Relaxed point defects in Zn2SnGeN4 (Pmn21)

Each is one defect in a periodic cell, named by the atoms that it adds and removes. Nearby atoms may have rearranged, and its site needn't be the most stable one. Unless it was free, the lattice is the bulk crystal's, which may come from another functional.

Se in place of one Sn atom (Ge8N32SeSn7Zn16), loosely relaxed in r2SCAN:
64
Lattice="6.487 5.7021 -5.3347 6.487 -5.7021 -5.3347 -6.487 5.7021 -5.3347" pbc="T T T"
N 6.489 3.826 -14.128
N 4.948 6.767 -14.039
Zn 4.907 4.784 -13.347
Ge 3.309 7.614 -13.332
N 3.268 7.554 -11.471
N 3.259 1.86 -11.43
N 9.72 1.86 -11.43
N 1.537 4.733 -11.256
N 4.97 4.733 -11.311
N 6.49 2.044 -11.238
Zn 1.555 0.959 -10.796
Zn 11.423 0.959 -10.795
Zn 4.867 0.93 -10.659
Zn 8.113 0.93 -10.659
Sn 3.258 3.764 -10.665
Ge 6.489 3.837 -10.658
Zn 1.619 6.654 -10.661
Ge 0.002 9.511 -10.663
Zn 4.852 6.633 -10.635
N 0.002 3.645 -8.876
N 6.489 3.831 -8.785
N 6.488 -1.645 -8.672
N 1.542 1.067 -8.704
N 3.212 -2.046 -8.583
N 9.765 -2.047 -8.583
N 4.694 0.994 -8.627
N 8.285 0.994 -8.627
N 3.22 3.673 -8.596
N 4.687 6.628 -8.576
N -1.684 6.654 -8.615
N 1.688 6.654 -8.616
Se 0.001 1.999 -8.077
Zn 1.583 -0.918 -8.013
Zn 4.808 -0.911 -7.952
Zn 8.169 -0.911 -7.952
Ge 3.182 1.912 -7.997
Sn 6.489 1.915 -8.02
Zn -1.598 4.731 -8
Zn 1.604 4.733 -7.999
Zn 4.858 4.746 -7.976
Ge -3.214 7.554 -7.968
Sn 0.002 7.644 -7.974
Ge 3.219 7.555 -7.968
N 6.49 -3.662 -6.144
N 3.223 1.851 -6.137
N 1.521 -0.969 -5.977
N -1.504 4.712 -5.968
N 1.508 4.712 -5.968
N 4.954 -0.969 -5.921
N 6.489 2.03 -5.949
N -4.956 4.701 -5.941
N 4.959 4.701 -5.941
Ge 6.489 -1.943 -5.462
Sn 3.233 -1.938 -5.33
Zn 1.638 0.93 -5.301
Zn 4.872 0.952 -5.327
Sn 3.227 3.75 -5.32
Sn -3.223 3.75 -5.32
N 0.002 2.02 -5.186
Ge 0.002 3.864 -5.204
N 3.271 -2.029 -3.262
N 1.805 0.925 -3.242
Sn 0.003 1.98 -2.955
Zn 1.633 -0.956 -2.642

Se in place of one Sn atom (Ge8N32SeSn7Zn16, charge -2), loosely relaxed in r2SCAN:
64
Lattice="6.487 5.7021 -5.3347 6.487 -5.7021 -5.3347 -6.487 5.7021 -5.3347" pbc="T T T"
N 6.49 3.866 -14.093
N 4.532 6.597 -14.059
Zn 4.844 4.797 -13.332
N 3.281 1.869 -11.444
N 9.699 1.87 -11.444
N 3.224 7.579 -11.445
N 1.551 4.742 -11.274
N 4.964 4.728 -11.296
N 6.489 2.064 -11.243
Zn 1.585 0.982 -10.732
Zn 11.395 0.984 -10.719
Zn 4.853 6.655 -10.698
Zn 4.88 0.941 -10.639
Zn 8.1 0.943 -10.637
Sn 3.255 3.759 -10.645
Ge 6.49 3.851 -10.645
Zn 1.616 6.652 -10.635
Ge 0.003 9.545 -10.63
N 0.009 3.739 -8.884
N 6.488 3.872 -8.774
N 6.49 -1.655 -8.69
N 1.935 0.92 -8.721
N 3.24 -2.069 -8.584
N 9.738 -2.077 -8.582
N 4.809 1.007 -8.61
N 8.156 1.008 -8.609
N 3.246 3.668 -8.579
N -1.678 6.648 -8.597
N 4.683 6.626 -8.603
N 1.683 6.653 -8.597
Se 0.015 1.834 -8.447
Zn 1.646 -0.901 -8.001
Zn 4.823 -0.904 -7.964
Zn 8.159 -0.904 -7.966
Ge 3.284 1.881 -7.98
Ge 9.69 1.872 -7.984
Sn 6.484 1.971 -7.967
Zn -1.572 4.688 -7.997
Zn 1.579 4.695 -7.996
Zn 4.854 4.767 -7.973
Ge -3.22 7.541 -7.975
Ge 3.224 7.547 -7.975
Sn 0.001 7.663 -7.972
N 6.489 -3.648 -6.16
N 3.266 1.88 -6.108
N 1.528 -0.974 -5.963
N -1.507 4.722 -5.962
N 1.513 4.723 -5.96
N 4.944 -0.961 -5.937
N 6.488 2.058 -5.892
N -4.965 4.721 -5.943
N 4.972 4.722 -5.945
Ge 6.492 -1.922 -5.446
Zn 1.639 0.952 -5.36
Sn 3.237 -1.944 -5.31
Zn 4.873 0.949 -5.3
Sn -3.234 3.771 -5.314
Sn 3.242 3.776 -5.31
N 0.003 2.017 -5.202
Ge 0.003 3.852 -5.224
N 1.807 0.918 -3.266
N 3.247 -2.04 -3.244
Sn 0.003 1.976 -2.965
Zn 1.637 -0.941 -2.639

Se in place of one Sn atom (Ge8N32SeSn7Zn16, charge -1, atomic moments summing to 0.7 μB), loosely relaxed in r2SCAN:
64
Lattice="6.487 5.7021 -5.3347 6.487 -5.7021 -5.3347 -6.487 5.7021 -5.3347" pbc="T T T"
N 6.489 3.856 -14.114
N 4.697 6.687 -14.052
Zn 4.87 4.805 -13.35
Ge 3.24 7.593 -13.33
N 3.238 7.563 -11.46
N 3.28 1.867 -11.439
N 9.697 1.869 -11.441
N 1.541 4.731 -11.265
N 4.966 4.734 -11.309
N 6.489 2.059 -11.246
Zn 1.591 0.97 -10.758
Zn 11.385 0.972 -10.751
Zn 4.883 0.933 -10.651
Sn 3.26 3.763 -10.656
Ge 6.489 3.849 -10.657
Zn 4.847 6.643 -10.664
Ge 0.001 9.532 -10.65
Zn 8.096 0.935 -10.65
Zn 1.613 6.65 -10.649
N 0.011 3.694 -8.875
N 6.489 3.854 -8.783
N 6.489 -1.671 -8.677
N 1.777 1.003 -8.714
N 3.224 -2.054 -8.589
N 9.753 -2.06 -8.587
N 4.764 0.995 -8.62
N 8.207 0.996 -8.62
N 3.238 3.673 -8.588
N -1.678 6.65 -8.607
N 4.682 6.631 -8.585
N 1.682 6.653 -8.608
Se 0.021 1.934 -8.231
Zn 1.619 -0.897 -8.017
Zn 4.818 -0.913 -7.959
Zn 8.161 -0.913 -7.96
Ge 3.252 1.896 -7.992
Sn 6.487 1.946 -7.993
Zn -1.586 4.709 -7.997
Zn 1.596 4.716 -7.994
Zn 4.857 4.757 -7.976
Ge -3.211 7.552 -7.972
Ge 3.214 7.556 -7.973
Sn 0.001 7.663 -7.976
N 6.488 -3.674 -6.121
N 3.251 1.861 -6.123
N 1.525 -0.968 -5.976
N -1.503 4.712 -5.963
N 1.509 4.714 -5.961
N 4.953 -0.971 -5.928
N 6.488 2.047 -5.919
N -4.959 4.713 -5.945
N 4.963 4.714 -5.946
Ge 6.491 -1.941 -5.451
Sn 3.232 -1.939 -5.32
Zn 1.643 0.94 -5.327
Zn 4.877 0.947 -5.314
Sn -3.23 3.757 -5.323
Sn 3.235 3.759 -5.32
N 0.002 2.008 -5.199
Ge 0.003 3.845 -5.216
N 3.255 -2.031 -3.253
N 1.807 0.926 -3.249
Sn 0.001 1.965 -2.946
Zn 1.634 -0.947 -2.641

Se in place of one Sn atom (Ge8N32SeSn7Zn16, charge +1, atomic moments summing to 0.7 μB), loosely relaxed in r2SCAN:
64
Lattice="6.487 5.7021 -5.3347 6.487 -5.7021 -5.3347 -6.487 5.7021 -5.3347" pbc="T T T"
N 6.482 3.847 -14.133
N 4.522 6.532 -14.089
Zn 4.848 4.727 -13.336
N 3.233 1.842 -11.454
N 9.722 1.862 -11.498
N 3.25 7.571 -11.47
N 6.481 2.055 -11.27
N 1.513 4.701 -11.267
N 4.978 4.732 -11.309
Zn 1.598 0.949 -10.67
Zn 11.341 0.938 -10.718
Zn 4.872 0.952 -10.666
Zn 8.101 0.968 -10.669
Ge 0.014 3.766 -10.657
Sn 3.261 3.754 -10.681
Ge 6.497 3.834 -10.667
Zn 1.612 6.646 -10.69
Zn 4.878 6.651 -10.741
Ge 0.004 9.537 -10.669
N 6.482 -1.881 -8.844
N 6.494 3.848 -8.799
N 0.067 3.672 -8.698
N 1.713 6.673 -8.651
N 4.77 6.708 -8.695
N 9.717 -2.079 -8.579
N 3.221 -2.012 -8.594
N 4.731 0.965 -8.622
N 8.148 0.962 -8.624
N 1.664 1.108 -8.563
N 3.269 3.682 -8.607
N -1.707 6.638 -8.622
Zn 4.865 -0.957 -7.993
Zn 8.099 -0.961 -8
Zn 1.583 -0.916 -8.003
Ge 3.275 1.933 -7.961
Sn 6.452 1.949 -8.004
Ge 9.663 1.874 -8.001
Se 0.073 1.954 -8.009
Zn -1.642 4.72 -7.994
Zn 1.687 4.778 -7.986
Zn 4.884 4.791 -8.029
Ge -3.242 7.541 -7.997
Sn 0 7.645 -8.004
Ge 3.235 7.59 -8.029
N 0.072 2.107 -6.157
N 3.266 1.873 -6.104
N 6.48 -3.687 -5.952
N 1.53 -0.968 -5.976
N -4.955 4.741 -5.952
N -1.515 4.733 -5.974
N 4.973 4.721 -5.992
N 1.557 4.753 -5.967
N 4.996 -1.001 -5.918
N 6.492 2.053 -5.935
Zn 1.655 0.934 -5.362
Ge 0.027 3.882 -5.376
Sn 3.243 -1.956 -5.345
Zn 4.896 0.936 -5.326
Sn -3.236 3.767 -5.33
Sn 3.265 3.776 -5.307
N 3.243 -2.054 -3.274
N 1.715 0.965 -3.327
Zn 1.63 -0.948 -2.67
Sn 0.004 1.934 -2.69

Se in place of one Sn atom (Ge20N80SeSn19Zn40, charge +2), relaxed in r2SCAN:
160
Lattice="-12.9741 0 0 -6.487 -5.7021 10.6695 -6.487 11.4042 5.3347" pbc="T T T"
N -12.974 3.643 1.946
N -6.488 3.831 1.869
N -8.272 0.984 2.033
N -4.701 0.985 2.033
N -9.747 3.674 2.05
N -14.469 1.094 2.095
N -11.478 1.095 2.096
N -3.23 3.675 2.052
Sn -6.486 1.929 2.648
Zn -14.558 -0.965 2.678
Zn -11.388 -0.964 2.679
Zn -8.129 -0.942 2.667
Zn -4.845 -0.939 2.669
Ge -9.752 1.933 2.696
Ge -3.22 1.933 2.696
Se -12.974 1.988 2.658
Zn -14.64 4.771 2.676
Zn -11.31 4.773 2.673
Zn -8.104 4.762 2.658
Zn -4.875 4.764 2.659
N -16.196 1.88 4.549
N -9.754 1.881 4.548
N -12.974 2.082 4.468
N -16.22 7.562 4.538
N -9.728 7.562 4.538
N -14.5 -0.974 4.699
N -11.452 -0.974 4.698
N -8.017 -0.959 4.702
N -4.961 -0.959 4.703
N -6.489 2.046 4.716
N -14.513 4.748 4.687
N -11.436 4.748 4.685
N -8.01 4.732 4.691
N -4.966 4.732 4.692
N -12.974 7.76 4.737
N -6.487 7.753 4.722
Sn -16.227 -1.942 5.343
Ge -12.975 -1.878 5.34
Sn -9.724 -1.943 5.343
Ge -6.489 -1.853 5.335
Zn -14.614 0.921 5.311
Zn -11.336 0.921 5.309
Zn -8.105 0.955 5.332
Zn -4.875 0.956 5.332
Sn -16.228 3.784 5.35
Sn -9.722 3.785 5.349
Ge -6.488 3.833 5.329
Ge -12.974 3.895 5.279
Zn -17.85 6.655 5.327
Zn -14.592 6.677 5.337
Zn -11.357 6.677 5.336
Zn -8.098 6.655 5.327
Sn -16.212 9.465 5.326
Ge -12.973 9.547 5.336
Sn -9.734 9.464 5.326
Ge -6.486 9.528 5.333
N -12.973 3.819 7.138
N -12.972 -1.86 7.208
N -6.487 -1.846 7.21
N -6.488 3.847 7.199
N -19.46 9.534 7.204
N -12.974 9.576 7.212
N -14.679 0.985 7.332
N -11.267 0.985 7.332
N -16.221 -2.041 7.416
N -9.726 -2.042 7.416
N -17.738 0.976 7.368
N -8.208 0.975 7.369
N -16.212 3.663 7.406
N -9.736 3.663 7.405
N -17.739 6.679 7.363
N -14.692 6.697 7.369
N -11.256 6.697 7.368
N -8.21 6.68 7.363
N -16.242 9.385 7.399
N -9.707 9.387 7.4
Sn -6.486 -3.766 7.938
Ge -16.219 -3.834 8.006
Sn -12.973 -3.763 8.002
Ge -9.727 -3.834 8.006
Zn -17.839 -0.94 8.006
Zn -14.593 -0.941 7.988
Zn -11.351 -0.941 7.988
Zn -8.11 -0.94 8.008
Ge -16.212 1.874 7.996
Sn -12.972 1.946 8.003
Ge -9.734 1.873 7.996
Sn -6.486 1.951 7.995
Zn -17.838 4.762 8
Zn -14.592 4.768 7.983
Zn -11.354 4.768 7.984
Zn -8.112 4.762 8
Sn -19.461 7.628 8
Ge -16.225 7.588 8.004
Ge -9.723 7.588 8.005
Sn -12.974 7.669 8.006
N -16.238 -3.85 9.891
N -9.706 -3.849 9.89
N -16.214 1.852 9.866
N -9.731 1.852 9.866
N -16.224 7.57 9.875
N -9.729 7.57 9.875
N -6.485 -3.669 10.014
N -14.493 -0.967 10.028
N -11.453 -0.967 10.029
N -20.988 4.733 10.033
N -17.936 4.733 10.033
N -14.495 4.728 10.018
N -11.453 4.728 10.019
N -12.971 -3.659 10.076
N -17.951 -0.983 10.079
N -7.996 -0.984 10.08
N -19.461 2.052 10.063
N -12.973 2.051 10.063
N -19.463 7.749 10.068
N -12.977 7.762 10.075
Zn -17.883 -4.757 10.619
Zn -8.062 -4.757 10.618
Ge -19.46 -1.924 10.634
Sn -16.204 -1.938 10.648
Sn -9.743 -1.938 10.65
Zn -14.598 6.646 10.648
Zn -11.355 6.647 10.649
Zn -14.595 -4.756 10.656
Zn -11.345 -4.758 10.656
Ge -12.973 -1.871 10.665
Zn -17.849 0.96 10.661
Zn -14.589 0.952 10.664
Zn -11.356 0.953 10.665
Zn -8.096 0.959 10.662
Ge -19.461 3.839 10.667
Sn -16.215 3.76 10.653
Ge -12.974 3.839 10.667
Sn -9.733 3.76 10.654
Zn -21.083 6.65 10.669
Zn -17.845 6.65 10.67
N -12.973 3.847 12.54
N -19.461 3.851 12.539
N -21.165 0.961 12.703
N -17.756 0.962 12.702
N -14.695 0.97 12.699
N -11.253 0.97 12.699
N -22.701 3.646 12.724
N -16.219 3.646 12.724
N -21.182 6.679 12.711
N -17.739 6.678 12.71
N -14.7 6.667 12.693
N -11.246 6.667 12.694
Ge -22.702 1.866 13.335
Ge -16.219 1.867 13.335
Sn -12.974 1.943 13.323
Sn -19.461 1.96 13.339
Zn -11.34 4.749 13.328
Zn -21.091 4.756 13.328
Zn -17.829 4.754 13.327
Zn -14.605 4.75 13.329
N -24.423 4.736 15.384
N -20.986 4.735 15.368
N -17.934 4.735 15.368
N -14.498 4.736 15.384

Se in place of one Sn atom (Ge8N32SeSn7Zn16, charge +2), loosely relaxed in HSE06:
64
Lattice="6.487 5.7021 -5.3347 6.487 -5.7021 -5.3347 -6.487 5.7021 -5.3347" pbc="T T T"
N 6.489 3.812 -14.143
N 5.002 6.808 -13.888
Zn 4.916 4.739 -13.324
Ge 3.266 7.634 -13.295
N 3.222 1.854 -11.462
N 9.757 1.854 -11.462
N 3.26 7.579 -11.452
N 6.489 2.047 -11.262
N 1.509 4.699 -11.254
N 4.967 4.71 -11.295
Zn 1.58 0.945 -10.705
Zn 11.399 0.944 -10.705
Zn 4.858 0.956 -10.669
Zn 8.12 0.956 -10.668
Sn 3.249 3.746 -10.684
Ge 6.489 3.818 -10.655
Zn 1.608 6.649 -10.673
Zn 4.85 6.62 -10.699
N 6.489 -1.889 -8.862
N 6.49 3.823 -8.793
N 0.002 3.631 -8.717
N 4.775 6.697 -8.663
N 3.223 -2.039 -8.585
N 9.755 -2.039 -8.586
N 4.708 0.979 -8.613
N 8.272 0.98 -8.612
N 1.488 1.109 -8.552
N 3.235 3.656 -8.623
N -1.71 6.67 -8.622
N 1.713 6.672 -8.621
Zn 1.575 -0.962 -7.989
Zn 4.862 -0.956 -8.001
Zn 8.117 -0.955 -8.001
Ge 3.227 1.931 -7.962
Sn 6.489 1.931 -8.015
Se 0 1.995 -8.003
Zn -1.669 4.763 -7.988
Zn 1.673 4.763 -7.989
Zn 4.869 4.762 -8.005
Ge -3.239 7.572 -8
Sn 0.001 7.635 -7.99
Ge 3.244 7.571 -8
N 0.002 2.091 -6.208
N 3.231 1.876 -6.119
N 6.489 -3.662 -5.984
N 1.523 -0.992 -5.96
N 6.489 2.049 -5.96
N -1.54 4.725 -5.965
N 1.545 4.725 -5.966
N 4.983 -1.004 -5.92
N -4.958 4.722 -5.941
N 4.962 4.721 -5.941
Ge 6.49 -1.929 -5.355
Zn 1.641 0.918 -5.364
Ge 0.002 3.891 -5.387
Sn 3.242 -1.956 -5.35
Zn 4.883 0.946 -5.339
Sn -3.248 3.765 -5.308
Sn 3.251 3.764 -5.308
Ge 6.489 3.814 -5.337
N 3.256 -2.046 -3.289
N 1.717 0.994 -3.328
Zn 1.622 -0.94 -2.67
Sn 0.002 1.94 -2.699

Se in place of one Sn atom (Ge8N32SeSn7Zn16, charge +1, atomic moments summing to 0.7 μB), loosely relaxed in HSE06:
64
Lattice="6.487 5.7021 -5.3347 6.487 -5.7021 -5.3347 -6.487 5.7021 -5.3347" pbc="T T T"
N 6.483 3.838 -14.138
N 4.514 6.54 -14.083
Zn 4.851 4.729 -13.335
N 3.231 1.852 -11.461
N 9.723 1.873 -11.503
N 3.25 7.577 -11.476
N 6.481 2.065 -11.279
N 1.52 4.69 -11.258
N 4.97 4.721 -11.299
Zn 1.595 0.949 -10.675
Zn 11.342 0.938 -10.718
Zn 4.87 0.951 -10.671
Zn 8.102 0.968 -10.669
Sn 3.262 3.747 -10.682
Ge 0.016 3.769 -10.657
Ge 6.494 3.833 -10.667
Zn 1.611 6.645 -10.684
Zn 4.879 6.651 -10.744
Ge 0.004 9.535 -10.67
N 6.485 -1.89 -8.851
N 6.491 3.842 -8.804
N 0.076 3.661 -8.703
N 4.778 6.719 -8.686
N 9.721 -2.086 -8.592
N 3.23 -2.028 -8.612
N 4.73 0.981 -8.615
N 8.13 0.977 -8.614
N 3.269 3.669 -8.624
N -1.703 6.651 -8.611
N 1.707 6.683 -8.636
N 1.649 1.115 -8.55
Zn 4.867 -0.955 -8
Zn 8.103 -0.958 -8.004
Zn 1.593 -0.93 -8.002
Ge 3.266 1.934 -7.961
Ge 9.653 1.873 -8.002
Se 0.091 1.966 -8.007
Sn 6.445 1.962 -7.998
Zn -1.64 4.717 -7.995
Zn 1.694 4.774 -7.983
Zn 4.877 4.788 -8.028
Ge -3.245 7.545 -7.998
Ge 3.238 7.588 -8.028
Sn -0.001 7.652 -8.001
N 0.076 2.119 -6.17
N 3.264 1.882 -6.11
N 6.478 -3.674 -5.959
N 1.535 -0.981 -5.965
N -1.522 4.72 -5.966
N 1.566 4.74 -5.954
N 4.969 4.71 -5.981
N 4.992 -1.009 -5.912
N 6.493 2.062 -5.943
N -4.95 4.729 -5.943
Zn 1.657 0.933 -5.361
Ge 0.028 3.882 -5.379
Sn 3.246 -1.959 -5.349
Zn 4.894 0.941 -5.326
Sn -3.238 3.76 -5.335
Sn 3.269 3.768 -5.308
N 3.244 -2.065 -3.288
N 1.707 0.977 -3.316
Zn 1.629 -0.949 -2.672
Sn 0.003 1.943 -2.683

Se in place of one Sn atom (Ge8N32SeSn7Zn16), loosely relaxed in HSE06:
64
Lattice="6.487 5.7021 -5.3347 6.487 -5.7021 -5.3347 -6.487 5.7021 -5.3347" pbc="T T T"
N 6.489 3.819 -14.133
N 4.967 6.791 -14.028
Zn 4.908 4.784 -13.351
Ge 3.308 7.615 -13.334
N 3.274 7.561 -11.48
N 3.264 1.871 -11.438
N 9.714 1.871 -11.439
N 6.489 2.055 -11.251
N 4.965 4.719 -11.303
N 1.541 4.719 -11.248
Zn 1.559 0.964 -10.804
Zn 11.419 0.963 -10.804
Zn 4.868 0.929 -10.664
Zn 8.11 0.93 -10.664
Sn 3.257 3.757 -10.665
Ge 6.489 3.834 -10.657
Zn 1.62 6.651 -10.667
Ge 0.002 9.511 -10.663
Zn 4.857 6.63 -10.632
N 0.002 3.625 -8.883
N 6.489 3.825 -8.79
N 6.489 -1.652 -8.673
N 1.523 1.089 -8.693
N 3.213 -2.056 -8.594
N 9.765 -2.056 -8.594
N 4.7 1.008 -8.619
N 8.277 1.008 -8.619
N 3.216 3.661 -8.607
N 4.689 6.639 -8.562
N -1.679 6.666 -8.609
N 1.683 6.666 -8.609
Se 0.002 2.009 -8.076
Zn 1.583 -0.919 -8.016
Zn 4.81 -0.911 -7.955
Zn 8.169 -0.911 -7.955
Ge 3.183 1.914 -7.999
Sn 6.489 1.925 -8.017
Zn -1.603 4.733 -7.999
Zn 1.607 4.734 -7.998
Zn 4.853 4.746 -7.979
Ge -3.212 7.558 -7.97
Ge 3.217 7.558 -7.97
Sn 0.002 7.65 -7.975
N 6.489 -3.654 -6.151
N 3.218 1.859 -6.145
N 1.526 -0.984 -5.968
N 6.489 2.041 -5.958
N -1.509 4.696 -5.957
N 1.513 4.696 -5.957
N 4.95 -0.983 -5.914
N -4.95 4.692 -5.931
N 4.954 4.692 -5.931
Ge 6.489 -1.946 -5.463
Sn 3.234 -1.946 -5.33
Zn 1.635 0.928 -5.297
Zn 4.871 0.949 -5.332
Sn -3.224 3.742 -5.32
Sn 3.228 3.742 -5.319
N 0.003 2.025 -5.164
Ge 0.002 3.86 -5.198
N 3.275 -2.041 -3.273
N 1.802 0.937 -3.227
Sn 0.002 1.984 -2.957
Zn 1.638 -0.956 -2.644

Se in place of one Sn atom (Ge8N32SeSn7Zn16, charge -1, atomic moments summing to 0.7 μB), loosely relaxed in HSE06:
64
Lattice="6.487 5.7021 -5.3347 6.487 -5.7021 -5.3347 -6.487 5.7021 -5.3347" pbc="T T T"
N 6.489 3.846 -14.115
N 4.703 6.694 -14.05
Zn 4.868 4.802 -13.349
N 3.279 1.877 -11.452
N 9.699 1.879 -11.454
N 3.24 7.572 -11.472
N 6.489 2.072 -11.258
N 1.549 4.72 -11.255
N 4.962 4.721 -11.295
Zn 1.59 0.968 -10.767
Zn 11.385 0.968 -10.758
Zn 4.88 0.936 -10.658
Zn 8.098 0.937 -10.657
Sn 3.26 3.754 -10.652
Ge 6.49 3.847 -10.653
Zn 4.852 6.647 -10.666
Zn 1.614 6.652 -10.655
Ge 0.002 9.531 -10.646
N 0.013 3.659 -8.877
N 6.49 3.848 -8.786
N 6.489 -1.674 -8.677
N 1.768 1.016 -8.712
N 3.226 -2.062 -8.594
N 9.75 -2.069 -8.593
N 4.77 1.013 -8.615
N 8.2 1.013 -8.615
N 3.24 3.663 -8.596
N 4.69 6.646 -8.576
N -1.673 6.659 -8.601
N 1.678 6.664 -8.603
Se 0.021 1.924 -8.213
Zn 1.619 -0.896 -8.015
Zn 4.819 -0.907 -7.96
Zn 8.159 -0.907 -7.961
Ge 3.248 1.896 -8.001
Ge 9.731 1.887 -8.004
Sn 6.487 1.953 -7.995
Zn -1.588 4.704 -7.996
Zn 1.598 4.712 -7.994
Zn 4.855 4.762 -7.979
Ge -3.211 7.552 -7.979
Ge 3.215 7.557 -7.98
Sn 0.002 7.665 -7.978
N 6.487 -3.654 -6.123
N 3.25 1.871 -6.137
N 1.53 -0.979 -5.962
N -1.511 4.698 -5.951
N 4.944 -0.983 -5.918
N 6.488 2.06 -5.933
N -4.954 4.697 -5.936
N 1.516 4.699 -5.95
N 4.959 4.696 -5.939
Ge 6.49 -1.932 -5.447
Sn 3.231 -1.949 -5.317
Zn 1.639 0.946 -5.329
Zn 4.877 0.949 -5.319
Sn -3.232 3.747 -5.316
Sn 3.237 3.749 -5.313
N 0.002 2.022 -5.187
Ge 0.002 3.849 -5.208
N 3.255 -2.044 -3.261
N 1.799 0.94 -3.24
Sn 0.001 1.975 -2.947
Zn 1.638 -0.944 -2.644

Se in place of one Sn atom (Ge8N32SeSn7Zn16, charge -2), loosely relaxed in HSE06:
64
Lattice="6.487 5.7021 -5.3347 6.487 -5.7021 -5.3347 -6.487 5.7021 -5.3347" pbc="T T T"
N 6.489 3.855 -14.099
N 4.536 6.611 -14.051
Zn 4.844 4.8 -13.334
N 3.281 1.878 -11.453
N 9.698 1.882 -11.455
N 3.222 7.588 -11.455
N 6.489 2.078 -11.253
N 1.555 4.728 -11.264
N 4.96 4.721 -11.284
Zn 1.585 0.981 -10.729
Zn 11.392 0.983 -10.717
Zn 4.856 6.662 -10.698
Zn 4.88 0.943 -10.641
Zn 8.099 0.946 -10.64
Sn 3.258 3.752 -10.645
Ge 6.49 3.853 -10.646
Zn 1.613 6.651 -10.639
Ge 0.001 9.546 -10.63
N 0.012 3.688 -8.89
N 6.488 3.868 -8.78
N 6.489 -1.666 -8.695
N 1.93 0.934 -8.712
N 3.238 -2.076 -8.594
N 9.737 -2.085 -8.591
N 4.818 1.023 -8.602
N 8.148 1.023 -8.602
N 3.251 3.656 -8.589
N 4.685 6.645 -8.592
N -1.669 6.652 -8.588
N 1.674 6.657 -8.591
Se 0.016 1.812 -8.434
Zn 1.644 -0.898 -8.002
Zn 4.824 -0.901 -7.967
Zn 8.156 -0.9 -7.969
Ge 3.284 1.88 -7.985
Ge 9.692 1.871 -7.99
Sn 6.485 1.981 -7.968
Zn -1.568 4.673 -8.002
Zn 1.579 4.681 -7.999
Zn 4.852 4.775 -7.977
Ge -3.213 7.545 -7.978
Ge 3.216 7.551 -7.98
Sn 0.002 7.668 -7.97
N 6.488 -3.635 -6.165
N 3.269 1.889 -6.117
N -1.515 4.708 -5.953
N 1.523 4.711 -5.952
N 1.533 -0.98 -5.95
N 4.938 -0.973 -5.928
N 6.488 2.072 -5.904
N -4.961 4.708 -5.936
N 4.966 4.709 -5.939
Ge 6.49 -1.923 -5.445
Zn 1.637 0.96 -5.359
Sn 3.235 -1.951 -5.308
Zn 4.877 0.949 -5.301
Sn -3.237 3.763 -5.311
Sn 3.244 3.768 -5.306
N 0.003 2.033 -5.196
Ge 0.005 3.858 -5.224
N 3.243 -2.05 -3.254
N 1.803 0.938 -3.253
Sn 0.001 1.98 -2.964
Zn 1.64 -0.934 -2.642
